Relaxed structures from a DFT study of Te on Si's site at the I3 (T2) stacking fault on (0001) in Si (P63/mmc)

They can include metastable forms, forms that only their symmetry keeps from distorting, and reference structures, such as a clean host or a free molecule. Many lattices were held, and may come from another functional. Learned potentials proposed many of the starting structures, and made any amorphous part.

A periodic cell with the fault and a point defect at one site (239 Si and 1 Te atoms), relaxed in r2SCAN:
240
Lattice="11.487 -6.632 0 0 13.264 0 0 0 31.6319" pbc="T T T"
Si 9.57 -3.318 0.023
Si 3.826 -0.002 0.026
Si 7.655 -0.002 0.023
Si 11.484 -0.002 0.023
Si 1.912 3.313 0.026
Si 5.741 3.314 0.026
Si 9.57 3.314 0.023
Si 3.826 6.63 0.023
Si 7.656 6.63 0.023
Si 11.485 6.63 0.023
Si 1.912 9.946 0.023
Si 5.741 9.946 0.023
Si 9.569 -3.318 2.391
Si 3.827 -0.002 2.395
Si 7.656 -0.002 2.391
Si 11.484 -0.002 2.392
Si 1.912 3.314 2.395
Si 5.741 3.314 2.395
Si 9.571 3.314 2.391
Si 3.826 6.63 2.392
Si 7.656 6.63 2.391
Si 11.484 6.63 2.392
Si 1.912 9.946 2.391
Si 5.741 9.945 2.392
Si 11.483 -4.423 3.191
Si 5.742 -1.108 3.191
Si 9.57 -1.107 3.191
Si 3.826 2.209 3.198
Si 7.657 2.209 3.191
Si 11.485 2.209 3.191
Si 1.912 5.526 3.191
Si 5.742 5.526 3.191
Si 9.57 5.525 3.19
Si 3.826 8.84 3.191
Si 7.656 8.841 3.191
Si 1.911 12.156 3.191
Si 11.478 -4.425 5.56
Si 5.747 -1.112 5.56
Si 9.569 -1.107 5.559
Si 3.827 2.209 5.571
Si 7.662 2.207 5.559
Si 11.485 2.209 5.56
Si 1.911 5.532 5.56
Si 5.743 5.531 5.56
Si 9.571 5.525 5.559
Si 3.826 8.84 5.559
Si 7.656 8.841 5.56
Si 1.908 12.152 5.56
Si 3.827 -0.011 6.35
Si 1.904 3.319 6.35
Si 9.567 -3.316 6.36
Si 7.657 -0.002 6.364
Si 11.481 0 6.358
Si 5.749 3.319 6.35
Si 9.573 3.316 6.358
Si 3.828 6.631 6.364
Si 7.659 6.632 6.358
Si 11.484 6.63 6.364
Si 1.912 9.943 6.36
Si 5.74 9.942 6.358
Si 9.559 -3.317 8.729
Si 3.826 -0.052 8.721
Si 7.66 -0.006 8.735
Si 11.474 0.003 8.725
Si 1.869 3.338 8.721
Si 5.781 3.338 8.723
Si 9.577 3.317 8.725
Si 3.826 6.636 8.735
Si 7.662 6.635 8.725
Si 11.479 6.626 8.735
Si 1.907 9.935 8.729
Si 5.741 9.934 8.725
Si 3.824 2.207 9.312
Si 11.467 -4.426 9.523
Si 5.749 -1.124 9.522
Si 9.574 -1.111 9.533
Si 7.672 2.206 9.523
Si 11.478 2.206 9.533
Si 1.901 5.54 9.522
Si 5.747 5.541 9.523
Si 9.563 5.52 9.533
Si 3.826 8.846 9.533
Si 7.651 8.837 9.533
Si 1.902 12.142 9.523
Si 11.423 -4.442 11.883
Si 5.793 -1.159 11.883
Si 9.582 -1.113 11.899
Te 3.815 2.202 11.943
Si 7.72 2.187 11.883
Si 11.477 2.21 11.9
Si 9.56 5.519 11.902
Si 1.893 5.595 11.884
Si 5.755 5.592 11.883
Si 7.654 8.834 11.9
Si 3.828 8.854 11.899
Si 1.866 12.112 11.883
Si 9.55 -3.314 12.697
Si 7.671 -0.01 12.697
Si 11.465 0.019 12.7
Si 9.591 3.32 12.701
Si 3.828 6.648 12.697
Si 7.672 6.645 12.701
Si 11.475 6.624 12.695
Si 1.905 9.926 12.697
Si 5.75 9.918 12.7
Si 3.835 -0.32 12.771
Si 1.642 3.479 12.77
Si 5.999 3.463 12.76
Si 5.746 -3.318 15.048
Si 9.569 -3.319 15.047
Si 7.668 -0.006 15.047
Si 9.576 3.314 15.048
Si 0.001 6.634 15.048
Si 3.83 6.643 15.047
Si 7.659 6.635 15.049
Si 11.48 6.627 15.045
Si 1.911 9.945 15.047
Si 3.832 -0.021 15.087
Si 1.899 3.328 15.087
Si 5.761 3.325 15.084
Si 9.572 -5.526 15.84
Si 7.659 -2.215 15.841
Si 1.911 1.102 15.829
Si 5.753 1.101 15.83
Si 9.578 1.107 15.841
Si 3.831 4.431 15.83
Si 1.912 7.739 15.841
Si 5.749 7.74 15.841
Si 0.001 11.05 15.84
Si 11.47 -2.201 15.854
Si 7.678 4.432 15.854
Si 3.829 11.032 15.854
Si 9.575 -5.525 18.211
Si 7.658 -2.211 18.212
Si 11.482 -2.205 18.222
Si 1.918 1.106 18.204
Si 5.745 1.106 18.205
Si 9.575 1.108 18.212
Si 3.831 4.421 18.205
Si 7.667 4.426 18.222
Si 1.915 7.736 18.212
Si 5.747 7.737 18.212
Si 3.832 11.045 18.222
Si 0.004 11.053 18.211
Si 5.749 -3.319 19.01
Si 9.57 -3.316 19.008
Si 0.002 0 19
Si 3.831 -0.001 18.999
Si 7.66 0 19.001
Si 1.915 3.317 18.998
Si 5.746 3.317 18.999
Si 9.579 3.316 19.008
Si 0.001 6.637 19.01
Si 3.831 6.632 19.001
Si 7.662 6.636 19.008
Si 1.914 9.945 19.008
Si 5.746 -3.318 21.36
Si 9.571 -3.317 21.358
Si 0.002 0 21.353
Si 3.829 0 21.352
Si 7.657 0 21.353
Si 1.915 3.315 21.352
Si 5.743 3.315 21.352
Si 9.575 3.315 21.358
Si 0 6.634 21.36
Si 3.83 6.63 21.353
Si 7.659 6.633 21.358
Si 1.914 9.946 21.358
Si 1.915 -1.106 22.148
Si 5.744 -1.105 22.149
Si 9.572 -1.105 22.15
Si 0.001 2.211 22.148
Si 3.829 2.21 22.148
Si 7.658 2.211 22.148
Si 1.915 5.525 22.149
Si 5.744 5.526 22.148
Si 9.574 5.527 22.15
Si 3.83 8.841 22.15
Si 7.659 -4.422 22.156
Si 0.001 8.843 22.155
Si 7.658 -4.422 24.525
Si 1.915 -1.106 24.519
Si 5.743 -1.106 24.52
Si 9.571 -1.106 24.521
Si 0 2.21 24.519
Si 3.829 2.21 24.519
Si 7.657 2.21 24.519
Si 1.914 5.525 24.52
Si 5.743 5.525 24.519
Si 9.573 5.526 24.52
Si 0 8.842 24.524
Si 3.829 8.841 24.521
Si 5.742 -3.317 25.32
Si 9.573 -3.317 25.32
Si 0 -0.001 25.318
Si 3.828 -0.001 25.319
Si 7.657 0 25.319
Si 1.914 3.315 25.319
Si 5.743 3.315 25.319
Si 9.571 3.315 25.32
Si -0.001 6.63 25.32
Si 3.829 6.63 25.319
Si 7.657 6.63 25.32
Si 1.915 9.947 25.32
Si 9.571 -3.318 27.688
Si 3.827 -0.001 27.688
Si 7.656 -0.001 27.688
Si 11.485 -0.003 27.688
Si 1.913 3.314 27.688
Si 5.742 3.315 27.688
Si 9.57 3.314 27.688
Si 3.827 6.63 27.688
Si 7.656 6.63 27.688
Si 11.486 6.63 27.687
Si 1.913 9.947 27.688
Si 5.741 9.947 27.688
Si 5.741 -1.106 28.488
Si 9.57 -1.107 28.487
Si -0.001 2.209 28.487
Si 3.828 2.209 28.488
Si 7.656 2.209 28.487
Si 11.485 2.209 28.486
Si 1.913 5.524 28.487
Si 5.742 5.525 28.487
Si 9.571 5.525 28.487
Si 3.827 8.841 28.487
Si 7.656 8.841 28.486
Si 1.913 12.157 28.487
Si 11.485 -4.423 30.856
Si 5.741 -1.107 30.857
Si 9.57 -1.107 30.856
Si 3.827 2.209 30.857
Si 7.655 2.209 30.857
Si 11.485 2.208 30.855
Si 1.912 5.524 30.857
Si 5.741 5.524 30.857
Si 9.57 5.525 30.856
Si 3.827 8.841 30.856
Si 7.655 8.841 30.855
Si 1.913 12.157 30.856

A periodic cell with the fault and a point defect at one site (239 Si and 1 Te atoms), relaxed in r2SCAN:
240
Lattice="11.487 -6.632 0 0 13.264 0 0 0 31.6319" pbc="T T T"
Si 9.57 -3.318 0.019
Si 7.663 -0.002 0.014
Si 11.484 0.002 0.019
Si 9.573 3.315 0.019
Si 3.83 6.637 0.014
Si 7.657 6.633 0.019
Si 11.483 6.63 0.014
Si 1.912 9.947 0.019
Si 5.744 9.944 0.02
Si 3.835 -0.337 2.306
Si 1.624 3.49 2.306
Si 6.014 3.472 2.313
Si 9.548 -3.313 2.385
Si 7.67 -0.005 2.383
Si 11.467 0.021 2.382
Si 9.593 3.32 2.383
Si 3.83 6.644 2.383
Si 7.671 6.648 2.383
Si 11.479 6.627 2.382
Si 1.905 9.925 2.385
Si 5.751 9.92 2.382
Te 3.818 2.204 3.14
Si 11.42 -4.438 3.203
Si 5.794 -1.16 3.202
Si 9.582 -1.11 3.185
Si 7.722 2.193 3.203
Si 11.481 2.21 3.186
Si 9.564 5.521 3.183
Si 1.893 5.598 3.202
Si 5.76 5.59 3.203
Si 7.654 8.837 3.186
Si 3.829 8.853 3.185
Si 1.867 12.109 3.203
Si 11.469 -4.423 5.564
Si 5.749 -1.122 5.564
Si 9.574 -1.107 5.553
Si 7.672 2.209 5.565
Si 11.483 2.209 5.553
Si 1.904 5.54 5.564
Si 5.749 5.54 5.565
Si 9.567 5.523 5.553
Si 3.829 8.845 5.553
Si 7.655 8.84 5.553
Si 1.904 12.144 5.564
Si 3.829 2.21 5.779
Si 9.561 -3.313 6.361
Si 3.828 -0.044 6.371
Si 7.66 -0.004 6.356
Si 11.477 0.006 6.364
Si 1.876 3.336 6.371
Si 5.78 3.337 6.373
Si 9.58 3.318 6.363
Si 3.827 6.636 6.356
Si 7.664 6.637 6.363
Si 11.481 6.628 6.356
Si 1.912 9.936 6.361
Si 5.744 9.936 6.364
Si 9.568 -3.315 8.729
Si 3.828 -0.012 8.741
Si 7.657 -0.001 8.727
Si 11.482 0.002 8.731
Si 1.904 3.32 8.741
Si 5.752 3.32 8.743
Si 9.575 3.317 8.731
Si 3.828 6.631 8.727
Si 7.66 6.633 8.731
Si 11.486 6.631 8.727
Si 1.913 9.943 8.729
Si 5.743 9.943 8.731
Si 7.658 -4.422 9.531
Si 11.479 -4.424 9.531
Si 5.748 -1.112 9.531
Si 9.571 -1.106 9.53
Si 3.828 2.21 9.518
Si 7.664 2.208 9.532
Si 1.911 5.533 9.531
Si 5.745 5.533 9.532
Si 9.573 5.526 9.53
Si 0 8.842 9.531
Si 3.828 8.841 9.53
Si 1.908 12.152 9.531
Si 7.657 -4.422 11.9
Si 11.485 -4.423 11.9
Si 5.744 -1.108 11.901
Si 9.571 -1.106 11.9
Si 3.828 2.21 11.893
Si 7.659 2.209 11.901
Si 1.913 5.527 11.901
Si 5.743 5.528 11.901
Si 9.572 5.526 11.9
Si -0.001 8.842 11.9
Si 3.828 8.841 11.9
Si 1.912 12.157 11.9
Si 9.571 -3.316 12.694
Si 3.828 -0.001 12.69
Si 7.657 -0.001 12.695
Si 11.485 -0.001 12.695
Si 1.914 3.315 12.69
Si 5.743 3.315 12.691
Si 9.573 3.316 12.695
Si 3.828 6.631 12.695
Si 7.658 6.632 12.695
Si 1.914 9.946 12.694
Si 5.742 9.946 12.695
Si -0.001 13.263 12.695
Si 5.742 -3.317 15.045
Si 9.572 -3.317 15.045
Si -0.001 -0.001 15.045
Si 3.828 0 15.042
Si 7.657 -0.001 15.045
Si 1.914 3.315 15.042
Si 5.742 3.315 15.042
Si 9.572 3.315 15.045
Si -0.001 6.631 15.045
Si 3.828 6.631 15.045
Si 7.657 6.631 15.045
Si 1.914 9.947 15.045
Si 9.572 -5.527 15.838
Si 3.828 -2.21 15.837
Si 7.657 -2.211 15.838
Si 1.914 1.105 15.837
Si 5.742 1.105 15.837
Si 9.571 1.104 15.838
Si 0 4.42 15.837
Si 3.828 4.42 15.837
Si 7.656 4.42 15.837
Si 1.914 7.737 15.838
Si 5.742 7.736 15.838
Si -0.001 11.053 15.838
Si 3.828 -2.211 18.209
Si 7.657 -2.212 18.21
Si 1.913 1.105 18.209
Si 5.742 1.105 18.209
Si 9.571 1.104 18.21
Si -0.001 4.42 18.209
Si 3.828 4.42 18.209
Si 7.656 4.42 18.209
Si 11.485 4.421 18.21
Si 1.913 7.737 18.21
Si 5.742 7.737 18.21
Si 9.571 7.736 18.21
Si 5.742 -3.316 19.003
Si 9.572 -3.317 19.003
Si -0.001 0 19.004
Si 3.828 0 19.003
Si 7.656 -0.001 19.003
Si 1.914 3.315 19.003
Si 5.742 3.315 19.003
Si 9.57 3.315 19.003
Si -0.001 6.631 19.003
Si 3.828 6.631 19.003
Si 7.656 6.631 19.003
Si 1.913 9.948 19.003
Si 9.571 -3.318 21.353
Si -0.001 0 21.355
Si 3.827 0 21.354
Si 7.655 0 21.354
Si 11.485 -0.001 21.353
Si 1.913 3.315 21.354
Si 5.741 3.315 21.354
Si 9.569 3.315 21.353
Si 3.827 6.63 21.354
Si 7.655 6.63 21.353
Si 1.913 9.948 21.353
Si 5.742 9.947 21.353
Si 1.914 -1.106 22.149
Si 5.741 -1.106 22.149
Si 9.571 -1.106 22.145
Si -0.001 2.211 22.149
Si 3.827 2.21 22.15
Si 7.655 2.21 22.149
Si 11.485 2.21 22.145
Si 1.912 5.525 22.149
Si 5.742 5.525 22.149
Si 9.571 5.526 22.145
Si 3.827 8.842 22.145
Si 7.656 8.841 22.145
Si 1.915 -1.105 24.52
Si 5.74 -1.106 24.52
Si 9.571 -1.107 24.514
Si 0 2.211 24.52
Si 3.827 2.21 24.52
Si 7.654 2.211 24.52
Si 11.485 2.21 24.515
Si 1.913 5.524 24.52
Si 5.742 5.524 24.52
Si 9.57 5.526 24.514
Si 3.827 8.843 24.514
Si 7.656 8.841 24.515
Si 9.57 -3.317 25.313
Si 3.827 0.002 25.325
Si 7.658 -0.002 25.313
Si 11.484 0 25.313
Si 1.915 3.314 25.324
Si 5.739 3.313 25.325
Si 9.571 3.316 25.313
Si 3.827 6.633 25.313
Si 7.657 6.631 25.313
Si 11.484 6.63 25.313
Si 1.912 9.946 25.313
Si 5.742 9.946 25.314
Si 9.567 -3.317 27.681
Si 3.828 0.003 27.697
Si 7.66 -0.003 27.679
Si 11.483 0.002 27.681
Si 1.917 3.313 27.697
Si 5.738 3.313 27.698
Si 9.574 3.316 27.681
Si 3.827 6.635 27.679
Si 7.659 6.633 27.681
Si 11.482 6.629 27.68
Si 1.912 9.944 27.681
Si 5.743 9.944 27.681
Si 11.481 -4.425 28.474
Si 5.747 -1.11 28.475
Si 9.573 -1.107 28.483
Si 3.827 2.209 28.521
Si 7.662 2.207 28.475
Si 11.485 2.21 28.485
Si 1.913 5.532 28.475
Si 5.742 5.532 28.475
Si 9.57 5.525 28.484
Si 3.828 8.844 28.484
Si 7.656 8.841 28.485
Si 1.909 12.155 28.474
Si 11.469 -4.429 30.839
Si 5.76 -1.118 30.841
Si 7.674 2.203 30.84
Si 1.912 5.547 30.841
Si 5.745 5.544 30.84
Si 1.899 12.147 30.839
Si 9.577 -1.109 30.853
Si 3.826 2.209 30.915
Si 11.485 2.21 30.855
Si 9.567 5.524 30.855
Si 3.828 8.848 30.853
Si 7.657 8.841 30.855
Si 3.83 -0.049 31.62
Si 1.872 3.341 31.62
Si 5.779 3.336 31.622

A periodic cell with the fault and a point defect at one site (239 Si and 1 Te atoms), relaxed in r2SCAN:
240
Lattice="11.487 -6.632 0 0 13.264 0 0 0 31.6319" pbc="T T T"
Si 9.521 -3.264 0.033
Si 3.893 0.013 0.034
Si 7.66 0.004 0.017
Si 11.486 -0.014 0.017
Si 5.751 3.318 0.015
Si 9.555 3.25 0.035
Si 1.96 3.362 0.034
Si 3.835 6.63 0.017
Si 7.594 6.647 0.035
Si 1.935 9.874 0.034
Si 5.733 9.95 0.017
Si 9.565 -3.303 2.395
Si 3.845 -0.002 2.395
Si 7.659 0 2.385
Si 11.486 -0.005 2.385
Si 1.922 3.327 2.395
Si 5.747 3.316 2.385
Si 9.565 3.299 2.396
Si 3.831 6.63 2.385
Si 7.642 6.631 2.396
Si 1.924 9.932 2.396
Si 5.74 9.947 2.385
Si 11.486 6.629 2.618
Si 7.654 -4.42 3.188
Si 5.753 -1.111 3.193
Si 9.57 -1.097 3.196
Si 3.833 2.211 3.188
Si 7.65 2.203 3.195
Si 0 2.252 3.204
Si 1.916 5.535 3.193
Si 5.735 5.521 3.195
Si 9.533 5.502 3.206
Si 0.001 8.835 3.188
Si 3.837 8.833 3.196
Si 1.952 12.134 3.204
Si 5.747 -1.11 5.562
Si 9.572 -1.103 5.563
Si -0.001 2.22 5.574
Si 3.828 2.208 5.559
Si 7.654 2.206 5.563
Si 1.914 5.529 5.562
Si 5.739 5.522 5.563
Si 9.562 5.518 5.576
Si 0 8.841 5.56
Si 3.833 8.838 5.563
Si 7.658 8.841 5.56
Si 1.924 12.151 5.574
Si -0.001 13.262 6.35
Si 9.567 -3.312 6.364
Si 3.836 -0.001 6.364
Si 7.657 -0.002 6.363
Si 1.919 3.319 6.363
Si 5.742 3.313 6.363
Si 9.57 3.306 6.365
Si 0 6.631 6.363
Si 3.828 6.629 6.363
Si 7.65 6.631 6.365
Si 1.917 9.939 6.364
Si 5.744 9.945 6.363
Si 9.571 -3.317 8.731
Si 3.83 -0.001 8.731
Si 7.657 -0.002 8.731
Si 1.915 3.315 8.731
Si 5.743 3.313 8.731
Si 9.572 3.312 8.732
Si -0.001 6.63 8.731
Si 3.828 6.63 8.731
Si 7.655 6.631 8.732
Si 1.915 9.944 8.731
Si 5.743 9.946 8.731
Si -0.001 13.262 8.723
Si 5.744 -1.108 9.53
Si 9.572 -1.106 9.53
Si 0 2.208 9.525
Si 3.829 2.209 9.53
Si 7.657 2.208 9.53
Si 1.914 5.525 9.53
Si 5.742 5.524 9.53
Si 9.572 5.525 9.525
Si 0 8.84 9.53
Si 3.83 8.84 9.53
Si 7.657 8.841 9.53
Si 1.914 12.157 9.525
Si 5.743 -1.108 11.899
Si 9.572 -1.107 11.899
Si 0 2.208 11.896
Si 3.829 2.209 11.9
Si 7.657 2.209 11.9
Si 1.914 5.525 11.899
Si 5.743 5.524 11.9
Si 9.573 5.525 11.896
Si 0 8.84 11.9
Si 3.829 8.841 11.899
Si 7.657 8.841 11.9
Si 1.914 12.157 11.896
Si 9.573 -3.318 12.692
Si 3.828 -0.002 12.692
Si 7.658 -0.002 12.693
Si 1.913 3.314 12.692
Si 5.743 3.314 12.694
Si 9.572 3.314 12.692
Si 0 6.63 12.694
Si 3.829 6.63 12.693
Si 7.658 6.63 12.692
Si 1.914 9.946 12.692
Si 5.743 9.946 12.694
Si 0 13.262 12.692
Si 5.744 -3.318 15.044
Si 9.573 -3.318 15.042
Si 0 -0.002 15.042
Si 3.829 -0.002 15.042
Si 7.658 -0.001 15.044
Si 1.914 3.314 15.042
Si 5.744 3.314 15.044
Si 9.573 3.315 15.042
Si 0 6.631 15.044
Si 3.829 6.631 15.044
Si 7.659 6.63 15.042
Si 1.915 9.947 15.042
Si 9.573 -5.528 15.837
Si 7.659 -2.212 15.837
Si 1.914 1.104 15.837
Si 5.743 1.103 15.837
Si 9.573 1.105 15.837
Si 0 4.42 15.836
Si 3.828 4.42 15.837
Si 7.659 4.42 15.836
Si 1.915 7.737 15.837
Si 5.745 7.735 15.837
Si 0 11.052 15.837
Si 3.829 11.052 15.836
Si 9.574 -5.528 18.209
Si 3.829 -2.212 18.208
Si 7.66 -2.213 18.208
Si 1.915 1.104 18.209
Si 5.743 1.103 18.208
Si 9.573 1.105 18.208
Si 0.001 4.419 18.207
Si 3.828 4.419 18.208
Si 7.659 4.42 18.207
Si 1.915 7.737 18.208
Si 5.746 7.735 18.208
Si 0.001 11.052 18.209
Si 5.744 -3.317 18.999
Si 9.575 -3.318 19.003
Si 0.001 -0.001 19.003
Si 3.828 -0.002 19.003
Si 7.659 -0.001 19
Si 1.914 3.314 19.003
Si 5.744 3.315 18.999
Si 9.573 3.316 19.003
Si 0.001 6.631 18.999
Si 3.83 6.631 19
Si 7.66 6.63 19.003
Si 1.915 9.948 19.004
Si 5.743 -3.317 21.349
Si 7.659 -0.001 21.349
Si 5.745 3.315 21.349
Si 0 6.63 21.349
Si 3.83 6.631 21.349
Si 9.574 -3.318 21.355
Si 0.001 -0.001 21.355
Si 3.828 -0.002 21.355
Si 1.913 3.314 21.354
Si 9.573 3.317 21.355
Si 7.66 6.63 21.355
Si 1.915 9.949 21.355
Si 7.657 -4.422 22.143
Si 5.745 -1.107 22.143
Si 9.573 -1.106 22.143
Si 3.831 2.211 22.142
Si 7.658 2.209 22.144
Si 1.916 5.526 22.143
Si 5.744 5.525 22.143
Si 0 8.84 22.143
Si 3.83 8.841 22.144
Si 1.913 -1.105 22.155
Si 0.001 2.207 22.154
Si 9.576 5.527 22.154
Si 7.655 -4.421 24.512
Si 1.912 -1.105 24.529
Si 5.748 -1.108 24.513
Si 9.572 -1.103 24.513
Si 0.001 2.206 24.529
Si 3.834 2.212 24.511
Si 7.656 2.208 24.513
Si 1.916 5.529 24.513
Si 5.742 5.524 24.513
Si 9.578 5.528 24.529
Si 0.001 8.837 24.512
Si 3.832 8.839 24.513
Si 5.742 -3.316 25.316
Si 9.568 -3.314 25.307
Si 3.835 0.001 25.306
Si 7.659 -0.001 25.316
Si 1.92 3.318 25.305
Si 5.746 3.315 25.316
Si 9.573 3.31 25.307
Si 0.001 6.628 25.316
Si 3.83 6.631 25.316
Si 7.654 6.633 25.307
Si 1.915 9.94 25.307
Si 0.001 -0.001 25.351
Si 9.555 -3.306 27.672
Si 0.003 0 27.745
Si 3.847 0.005 27.67
Si 7.658 -0.001 27.685
Si 1.93 3.326 27.67
Si 5.748 3.316 27.687
Si 9.571 3.296 27.672
Si 0 6.624 27.685
Si 3.83 6.63 27.685
Si 7.642 6.637 27.672
Si 1.916 9.925 27.672
Si 5.738 9.949 27.685
Si 11.486 -4.375 28.45
Si 5.745 -1.106 28.483
Si 9.571 -1.104 28.483
Si 3.832 2.21 28.478
Si 7.658 2.207 28.482
Si 11.485 2.203 28.478
Si 1.916 5.526 28.483
Si 5.741 5.526 28.482
Si 9.537 5.504 28.453
Si 3.831 8.838 28.483
Si 7.652 8.842 28.478
Si 1.955 12.132 28.451
Si 11.48 -4.087 30.767
Si 5.767 -1.11 30.849
Si 9.563 -1.08 30.846
Si 3.836 2.212 30.846
Si 7.644 2.193 30.846
Si 11.485 2.195 30.847
Si 9.305 5.37 30.777
Si 1.924 5.547 30.849
Si 5.723 5.52 30.846
Si 3.848 8.819 30.846
Si 7.645 8.845 30.847
Si 2.201 11.982 30.768
Te 0.011 0.005 31.609
